Relaxed surfaces of TlBiPb2Cs4F12 (P21/m)

Miller indices refer to the conventional cell with roughly a = 13.9 Å, b = 9.7 Å, c = 6.9 Å, beta = 90.5°. A slab's termination, or an adsorbate's site, needn't be the most stable one. Unless it was free, the lattice is the bulk crystal's, which may come from another functional.

A (010) slab (4 Bi, 16 Cs, 48 F, 8 Pb and 4 Tl atoms), relaxed in r2SCAN with the first 40 atoms held:
80
Lattice="7.1047 0 0 0.1241 14.0596 0 0 0 33.5178" pbc="T T F"
F 5.024 12.2 12.961
F 5.287 2.218 13.2
F 5.172 6.032 13.253
F 6.151 9.017 13.264
Tl 0 0 13.399
Pb 3.532 3.582 13.407
Bi 0.062 7.03 13.399
Pb 3.697 10.478 13.392
F 1.078 5.043 13.534
F 2.057 8.028 13.545
F 1.942 11.842 13.599
F 2.205 1.859 13.837
Cs 7.052 3.078 15.785
F 4.034 3.759 15.785
Cs 3.678 6.869 15.785
F 6.969 7.086 15.785
F 4.055 10.805 15.785
Cs 7.098 10.885 15.785
F 6.464 13.831 15.785
Cs 3.614 13.913 15.785
F 2.205 1.859 17.733
F 1.078 5.043 18.036
F 2.057 8.028 18.025
F 1.942 11.842 17.971
Tl 0 0 18.171
Pb 3.532 3.582 18.163
Bi 0.062 7.03 18.171
Pb 3.697 10.478 18.178
F 5.172 6.032 18.317
F 6.151 9.017 18.306
F 5.287 2.218 18.37
F 5.024 12.2 18.609
Cs 3.615 0.146 20.556
F 0.765 0.229 20.556
Cs 0.131 3.175 20.556
F 3.174 3.254 20.556
F 0.26 6.974 20.556
Cs 3.551 7.191 20.556
F 3.194 10.3 20.556
Cs 0.177 10.982 20.556
Tl 0.089 0.046 8.493
Pb 3.501 3.529 8.728
Pb 3.551 10.57 8.77
Bi 7.087 7.038 8.89
F 1.995 1.951 9.034
F 5.089 2.062 9.069
F 2.099 12.183 9.107
F 1.52 5.508 9.225
F 1.498 8.569 9.24
F 5.136 12.014 9.155
F 5.582 5.515 9.366
F 5.594 8.551 9.392
F 6.962 0.078 10.8
Cs 3.723 0.063 10.897
F 3.403 3.66 10.919
F 3.404 10.306 10.948
Cs 7.107 3.248 10.965
F 0.128 7.001 11.031
Cs 3.516 7.053 11
Cs 7.181 10.901 11.007
F 5.103 12.186 22.596
F 6.058 9.104 22.743
F 5.129 2.186 22.831
F 5.08 6.062 22.931
Pb 3.45 3.673 23.002
Pb 3.678 10.484 23.012
Tl 0.218 14.05 22.957
Bi 7.079 7.152 23.101
F 2.013 12.044 23.092
F 2.011 1.969 23.345
F 1.765 8.384 23.626
F 1.172 5.344 23.861
Cs 3.905 13.998 24.88
F 6.457 7.474 25.099
Cs 7.028 10.964 25.077
Cs 6.88 2.938 25.218
F 4.027 3.706 25.221
F 4.107 11.066 25.183
Cs 3.544 6.706 25.35
F 6.721 14.052 25.5

A (010) slab (4 Bi, 16 Cs, 48 F, 8 Pb and 4 Tl atoms), relaxed in r2SCAN with the first 52 atoms held:
80
Lattice="7.1047 0 0 0.1241 14.0596 0 0 0 35.865" pbc="T T F"
F 2.205 1.859 12.723
F 1.078 5.043 13.026
F 2.057 8.028 13.015
F 1.942 11.842 12.961
Tl 0 0 13.161
Pb 3.532 3.582 13.154
Bi 0.062 7.03 13.161
Pb 3.697 10.478 13.169
F 5.172 6.032 13.307
F 6.151 9.017 13.296
F 5.287 2.218 13.361
F 5.024 12.2 13.599
Cs 3.615 0.146 15.547
F 0.765 0.229 15.547
Cs 0.131 3.175 15.547
F 3.174 3.254 15.547
F 0.26 6.974 15.547
Cs 3.551 7.191 15.547
F 3.194 10.3 15.547
Cs 0.177 10.982 15.547
F 5.024 12.2 17.495
F 5.287 2.218 17.733
F 5.172 6.032 17.787
F 6.151 9.017 17.797
Tl 0 0 17.932
Pb 3.532 3.582 17.94
Bi 0.062 7.03 17.932
Pb 3.697 10.478 17.925
F 1.078 5.043 18.067
F 2.057 8.028 18.078
F 1.942 11.842 18.132
F 2.205 1.859 18.37
Cs 7.052 3.078 20.318
F 4.034 3.759 20.318
Cs 3.678 6.869 20.318
F 6.969 7.086 20.318
F 4.055 10.805 20.318
Cs 7.098 10.885 20.318
F 6.464 13.831 20.318
Cs 3.614 13.913 20.318
F 2.205 1.859 22.266
F 1.942 11.842 22.504
F 1.078 5.043 22.569
F 2.057 8.028 22.558
Tl 0 0 22.704
Pb 3.532 3.582 22.696
Bi 0.062 7.03 22.704
Pb 3.697 10.478 22.711
F 5.172 6.032 22.85
F 6.151 9.017 22.839
F 5.287 2.218 22.904
F 5.024 12.2 23.142
Tl 0.077 0.473 8.22
Pb 3.615 3.483 8.574
Bi 0.101 6.786 8.687
F 5.203 1.895 8.833
F 5.602 5.24 8.912
F 2.036 1.923 9.037
F 5.743 8.276 9.043
F 1.688 5.258 9.191
F 1.45 8.285 9.359
F 7.043 13.782 10.381
F 3.861 3.639 10.738
Cs 3.703 7.04 10.741
F 6.974 6.62 10.82
Cs 7.075 10.68 10.768
Cs 7.101 3.26 10.896
Cs 3.843 13.966 10.939
F 4.196 11.085 11.013
Cs 3.476 0.305 24.912
Cs 0.202 3.204 24.891
Cs 3.296 6.711 24.942
F 0.335 6.762 24.856
F 3.139 3.381 25
Cs 0.158 11.398 25.137
F 0.611 0.322 25.158
F 3.301 9.779 25.295
F 4.674 12.108 26.543
Pb 3.763 10.372 27.343
F 1.87 11.266 27.459

A (010) slab (6 Bi, 24 Cs, 72 F, 12 Pb and 6 Tl atoms), relaxed in r2SCAN with the first 49 atoms held:
120
Lattice="7.1047 0 0 0.1241 14.0596 0 0 0 43.0606" pbc="T T F"
Cs 7.052 3.078 15.785
F 4.034 3.759 15.785
Cs 3.678 6.869 15.785
F 6.969 7.086 15.785
F 4.055 10.805 15.785
Cs 7.098 10.885 15.785
F 6.464 13.831 15.785
Cs 3.614 13.913 15.785
F 2.205 1.859 17.733
F 1.078 5.043 18.036
F 2.057 8.028 18.025
F 1.942 11.842 17.971
Tl 0 0 18.171
Pb 3.532 3.582 18.163
Bi 0.062 7.03 18.171
Pb 3.697 10.478 18.178
F 5.172 6.032 18.317
F 6.151 9.017 18.306
F 5.287 2.218 18.37
F 5.024 12.2 18.609
Cs 3.615 0.146 20.556
F 0.765 0.229 20.556
Cs 0.131 3.175 20.556
F 3.174 3.254 20.556
F 0.26 6.974 20.556
Cs 3.551 7.191 20.556
F 3.194 10.3 20.556
Cs 0.177 10.982 20.556
F 5.024 12.2 22.504
F 5.287 2.218 22.742
F 5.172 6.032 22.796
F 6.151 9.017 22.807
Tl 0 0 22.942
Pb 3.532 3.582 22.95
Bi 0.062 7.03 22.942
Pb 3.697 10.478 22.935
F 1.078 5.043 23.077
F 2.057 8.028 23.088
F 1.942 11.842 23.142
F 2.205 1.859 23.38
Cs 7.052 3.078 25.328
F 4.034 3.759 25.328
Cs 3.678 6.869 25.328
F 6.969 7.086 25.328
F 4.055 10.805 25.328
Cs 7.098 10.885 25.328
F 6.464 13.831 25.328
Cs 3.614 13.913 25.328
F 2.205 1.859 27.276
Tl 6.969 14.008 8.541
Pb 3.554 3.506 8.817
Pb 3.619 10.512 8.82
Bi 0.206 7.024 8.953
F 5.075 1.915 9.068
F 5.162 12.085 9.072
F 5.753 5.519 9.235
F 5.756 8.538 9.233
F 2.051 2.058 9.431
F 2.119 11.995 9.381
F 1.694 5.483 9.495
F 1.718 8.55 9.479
F 6.805 14.021 10.837
Cs 6.971 3.186 11.045
F 3.883 3.836 10.95
F 7.139 7.036 11.048
F 3.881 10.21 10.971
Cs 3.857 7.018 11.088
Cs 7.077 10.844 11.065
Cs 3.734 14.014 11.079
F 5.222 12.043 13.273
F 5.219 2.085 13.43
Tl 0.124 14.041 13.405
Pb 3.585 3.596 13.512
Pb 3.668 10.454 13.514
Bi 0.135 7.033 13.62
F 2.067 12.028 13.596
F 5.567 5.581 13.675
F 2.118 1.932 13.798
F 5.669 8.584 13.755
F 1.686 8.561 14.127
F 1.529 5.383 14.178
F 1.204 4.965 27.528
F 2.047 11.895 27.482
Tl 0.041 0.013 27.656
Pb 3.565 3.556 27.736
F 2.17 8.008 27.69
Pb 3.745 10.468 27.721
Bi 0.178 6.929 27.817
F 5.273 2.075 27.858
F 5.197 12.143 27.992
F 5.473 5.708 28.304
F 6.057 8.749 28.439
Cs 3.558 0.001 29.931
Cs 0.074 3.179 29.939
F 0.712 6.691 29.905
F 3.117 3.008 30.013
F 3.266 10.661 30.024
F 0.624 0.148 30.142
Cs 3.823 7.421 30.138
Cs 0.191 11.091 30.089
F 5.176 12.291 32.166
F 5.15 2.246 32.324
F 6.093 9.137 32.266
Pb 3.483 3.727 32.397
Tl 0.123 0.125 32.532
F 5.285 6.065 32.471
Pb 3.721 10.609 32.535
Bi 0.117 7.22 32.59
F 2.057 12.145 32.649
F 2.034 2.106 32.892
F 1.885 8.462 33.142
F 1.258 5.477 33.414
Cs 3.798 0.071 34.399
F 4.032 3.803 34.615
F 6.619 7.52 34.566
Cs 7.051 11.113 34.621
Cs 6.886 3.066 34.712
F 4.127 11.142 34.695
Cs 3.671 6.757 34.825
F 6.558 0.1 35.114

A (010) slab (6 Bi, 24 Cs, 72 F, 12 Pb and 6 Tl atoms), relaxed in r2SCAN with the first 52 atoms held:
120
Lattice="7.1047 0 0 0.1241 14.0596 0 0 0 45.4077" pbc="T T F"
F 5.024 12.2 17.495
F 5.287 2.218 17.733
F 5.172 6.032 17.787
F 6.151 9.017 17.797
Tl 0 0 17.932
Pb 3.532 3.582 17.94
Bi 0.062 7.03 17.932
Pb 3.697 10.478 17.925
F 1.078 5.043 18.067
F 2.057 8.028 18.078
F 1.942 11.842 18.132
F 2.205 1.859 18.37
Cs 7.052 3.078 20.318
F 4.034 3.759 20.318
Cs 3.678 6.869 20.318
F 6.969 7.086 20.318
F 4.055 10.805 20.318
Cs 7.098 10.885 20.318
F 6.464 13.831 20.318
Cs 3.614 13.913 20.318
F 2.205 1.859 22.266
F 1.942 11.842 22.504
F 1.078 5.043 22.569
F 2.057 8.028 22.558
Tl 0 0 22.704
Pb 3.532 3.582 22.696
Bi 0.062 7.03 22.704
Pb 3.697 10.478 22.711
F 5.172 6.032 22.85
F 6.151 9.017 22.839
F 5.287 2.218 22.904
F 5.024 12.2 23.142
Cs 3.615 0.146 25.09
F 0.765 0.229 25.09
Cs 0.131 3.175 25.09
F 3.174 3.254 25.09
F 0.26 6.974 25.09
Cs 3.551 7.191 25.09
F 3.194 10.3 25.09
Cs 0.177 10.982 25.09
F 5.024 12.2 27.037
F 5.287 2.218 27.276
F 5.172 6.032 27.329
F 6.151 9.017 27.34
Tl 0 0 27.475
Pb 3.532 3.582 27.483
Bi 0.062 7.03 27.475
Pb 3.697 10.478 27.468
F 1.078 5.043 27.61
F 2.057 8.028 27.621
F 1.942 11.842 27.675
F 2.205 1.859 27.913
Tl 6.985 0.538 8.023
Pb 3.393 3.475 8.663
F 5.039 1.936 8.828
F 5.343 5.24 8.831
F 1.847 1.855 9.099
Bi 6.962 6.683 9.187
F 1.488 5.156 9.498
F 5.48 8.142 9.665
F 6.746 13.605 10.039
F 1.009 7.933 10.541
F 3.688 3.553 10.825
Cs 6.815 10.757 10.897
Cs 3.654 0.079 11.005
Cs 6.922 2.999 10.999
F 3.947 11.263 10.99
F 6.463 5.943 11.091
Cs 3.534 6.738 11.282
F 1.907 2.037 13.054
Pb 3.603 10.563 13.128
Tl 7.217 13.939 13.057
F 2.048 12.173 13.22
F 5.05 1.852 13.354
Pb 3.528 3.508 13.403
Bi 0.075 7.003 13.374
F 5.248 12.056 13.538
F 1.62 8.568 13.626
F 5.635 8.572 13.577
F 1.689 5.471 13.741
F 5.616 5.532 13.964
F 0.373 0.022 15.379
Cs 0.062 3.12 15.541
Cs 3.568 13.93 15.517
F 3.153 2.99 15.606
F 0.185 7.132 15.579
Cs 3.617 7.316 15.565
F 3.283 10.595 15.598
Cs 0.168 10.866 15.559
F 6.839 7.151 29.69
Cs 7.106 3.145 29.787
F 4.101 3.592 29.785
Cs 3.716 6.829 29.825
Cs 7.095 10.852 29.828
F 6.518 13.706 29.869
Cs 3.677 14.04 29.911
F 3.953 10.646 30.025
F 1.353 5.225 31.699
F 2.15 2.036 31.927
F 1.88 11.865 32.037
F 2.273 8.218 32.061
Pb 3.636 3.704 32.216
Bi 0.25 7.091 32.191
Tl 7.101 0.083 32.251
Pb 3.65 10.534 32.288
F 5.266 2.145 32.372
F 5.619 5.761 32.533
F 4.994 12.349 32.495
F 5.952 8.84 32.76
F 0.784 6.65 34.185
Cs 3.452 0.359 34.333
Cs 0.3 3.261 34.274
F 3.24 3.367 34.448
Cs 3.842 7.226 34.477
Cs 6.989 11.269 34.574
F 0.596 0.252 34.738
F 2.684 10.231 34.993
F 4.608 12.245 36.129
F 5.115 9.299 36.313
Pb 3.555 10.595 36.933
